Relaxed structures from a DFT study of AlI adsorbed on Al/Ni-terminated NiAl(110) precovered with 3.2 I per nm²

They can include metastable forms and reference structures, such as a clean host or a free molecule. Learned potentials proposed many of the starting structures, and made any amorphous part.

A slab (Al33I4Ni32), relaxed in rev-vdW-DF2 with the first 32 atoms held:
69
Lattice="9.9787 0 0 -3.3262 9.408 0 0 0 22.5" pbc="T T F"
Ni 0 0 6
Al 2.495 0 6
Ni 4.989 0 6
Al 7.484 0 6
Al -0.832 2.352 6
Ni 1.663 2.352 6
Al 4.158 2.352 6
Ni 6.652 2.352 6
Ni -1.663 4.704 6
Al 0.832 4.704 6
Ni 3.326 4.704 6
Al 5.821 4.704 6
Al -2.495 7.056 6
Ni 0 7.056 6
Al 2.495 7.056 6
Ni 4.989 7.056 6
Al 0.832 1.176 8.037
Ni 3.326 1.176 8.037
Al 5.821 1.176 8.037
Ni 8.316 1.176 8.037
Ni 0 3.528 8.037
Al 2.495 3.528 8.037
Ni 4.989 3.528 8.037
Al 7.484 3.528 8.037
Al -0.832 5.88 8.037
Ni 1.663 5.88 8.037
Al 4.158 5.88 8.037
Ni 6.653 5.88 8.037
Ni -1.663 8.232 8.037
Al 0.832 8.232 8.037
Ni 3.326 8.232 8.037
Al 5.821 8.232 8.037
Al 7.489 0.002 10.046
Al -0.829 2.35 10.04
Al 4.16 2.352 10.043
Al 0.831 4.698 10.046
Al -2.494 7.053 10.043
Ni 0.009 0.002 10.062
Ni 5.008 0.008 10.089
Ni 1.664 2.343 10.062
Ni 6.654 2.359 10.058
Ni 3.31 4.695 10.082
Al 5.817 4.707 10.062
Ni 8.31 4.7 10.058
Ni -0.001 7.035 10.089
Al 2.494 7.056 10.056
Ni 4.993 7.074 10.082
Al -0.825 9.404 10.061
Ni 3.365 1.176 12.014
Ni 8.343 1.203 12.047
Ni -0.016 3.493 12.047
Ni 4.95 3.532 12.019
Ni 1.661 5.854 12.025
Ni 6.635 5.915 12.019
Ni -1.651 8.196 12.014
Ni 3.35 8.242 12.025
Al 0.892 1.133 12.102
Al 5.909 1.168 12.113
Al 2.42 3.532 12.116
Al 7.431 3.566 12.085
Al -0.795 5.799 12.113
Al 4.188 5.859 12.079
Al 0.799 8.255 12.082
Al 5.792 8.302 12.116
Al 9.144 2.355 13.918
I 4.231 2.295 14.287
I -2.415 7.006 14.287
I 2.36 7.151 14.278
I 9.095 2.388 16.412

A slab (Al33I4Ni32), relaxed in rev-vdW-DF2 with the first 32 atoms held:
69
Lattice="9.9787 0 0 -3.3262 9.408 0 0 0 22.5" pbc="T T F"
Ni 0 0 6
Al 2.495 0 6
Ni 4.989 0 6
Al 7.484 0 6
Al -0.832 2.352 6
Ni 1.663 2.352 6
Al 4.158 2.352 6
Ni 6.652 2.352 6
Ni -1.663 4.704 6
Al 0.832 4.704 6
Ni 3.326 4.704 6
Al 5.821 4.704 6
Al -2.495 7.056 6
Ni 0 7.056 6
Al 2.495 7.056 6
Ni 4.989 7.056 6
Al 0.832 1.176 8.037
Ni 3.326 1.176 8.037
Al 5.821 1.176 8.037
Ni 8.316 1.176 8.037
Ni 0 3.528 8.037
Al 2.495 3.528 8.037
Ni 4.989 3.528 8.037
Al 7.484 3.528 8.037
Al -0.832 5.88 8.037
Ni 1.663 5.88 8.037
Al 4.158 5.88 8.037
Ni 6.653 5.88 8.037
Ni -1.663 8.232 8.037
Al 0.832 8.232 8.037
Ni 3.326 8.232 8.037
Al 5.821 8.232 8.037
Al 4.163 2.354 10.047
Al 0.834 4.705 10.042
Al 5.823 4.702 10.04
Al 7.484 7.051 10.046
Al 4.158 9.405 10.042
Al 2.493 0.002 10.056
Ni 4.991 0.017 10.081
Al -0.826 2.348 10.061
Ni 1.682 2.362 10.089
Ni 6.662 2.354 10.062
Ni 3.328 4.71 10.058
Ni 8.317 4.694 10.063
Ni -0.016 7.049 10.081
Al 2.49 7.059 10.062
Ni 4.984 7.052 10.058
Ni 6.65 9.387 10.09
Ni 8.325 1.141 12.012
Ni 3.348 1.187 12.025
Ni 0.036 3.531 12.012
Ni 5.016 3.556 12.047
Ni 6.635 5.846 12.046
Ni 1.621 5.886 12.019
Ni -1.665 8.208 12.025
Ni 3.307 8.27 12.019
Al 0.797 1.202 12.082
Al 5.791 1.246 12.116
Al 2.582 3.522 12.113
Al 7.542 3.486 12.101
Al -0.908 5.886 12.117
Al 4.103 5.918 12.086
Al 0.86 8.212 12.079
Al 5.856 8.152 12.114
Al 5.819 4.707 13.918
I 2.341 0.109 14.279
I 0.912 4.639 14.287
I 4.254 9.346 14.287
I 5.79 4.731 16.412

A slab (Al33I4Ni32), relaxed in rev-vdW-DF2 with the first 32 atoms held:
69
Lattice="9.9787 0 0 -3.3262 9.408 0 0 0 22.5" pbc="T T F"
Ni 0 0 6
Al 2.495 0 6
Ni 4.989 0 6
Al 7.484 0 6
Al -0.832 2.352 6
Ni 1.663 2.352 6
Al 4.158 2.352 6
Ni 6.652 2.352 6
Ni -1.663 4.704 6
Al 0.832 4.704 6
Ni 3.326 4.704 6
Al 5.821 4.704 6
Al -2.495 7.056 6
Ni 0 7.056 6
Al 2.495 7.056 6
Ni 4.989 7.056 6
Al 0.832 1.176 8.037
Ni 3.326 1.176 8.037
Al 5.821 1.176 8.037
Ni 8.316 1.176 8.037
Ni 0 3.528 8.037
Al 2.495 3.528 8.037
Ni 4.989 3.528 8.037
Al 7.484 3.528 8.037
Al -0.832 5.88 8.037
Ni 1.663 5.88 8.037
Al 4.158 5.88 8.037
Ni 6.653 5.88 8.037
Ni -1.663 8.232 8.037
Al 0.832 8.232 8.037
Ni 3.326 8.232 8.037
Al 5.821 8.232 8.037
Al -0.831 2.352 10.031
Al 5.819 4.706 10.041
Al -0.828 9.406 10.042
Ni 0.004 0.008 10.058
Ni 5.001 0.005 10.076
Al 7.486 0.001 10.06
Ni 1.656 2.346 10.059
Al 4.158 2.352 10.073
Ni 6.66 2.358 10.058
Al 0.831 4.702 10.061
Ni 3.316 4.698 10.077
Ni 8.313 4.694 10.059
Ni -0.001 7.043 10.076
Al -2.494 7.055 10.073
Al 2.496 7.056 10.054
Ni 4.992 7.068 10.077
Ni 3.373 1.157 12.028
Ni 4.945 3.546 12.028
Ni 1.636 5.842 12.035
Al 4.137 5.895 12.043
Ni 6.62 5.916 12.028
Ni -1.63 8.194 12.028
Al 0.854 8.216 12.043
Ni 3.354 8.271 12.035
Al 0.844 1.167 12.058
Al 5.857 1.202 12.136
Ni 8.334 1.2 12.057
Ni -0.016 3.503 12.058
Al 2.462 3.501 12.136
Al 7.474 3.534 12.058
Al -0.844 5.838 12.136
Al 5.835 8.273 12.136
Al -0.83 2.351 13.934
I 2.397 0.068 14.277
I 5.929 4.625 14.277
I 2.505 7.053 14.289
I -0.825 2.352 16.433
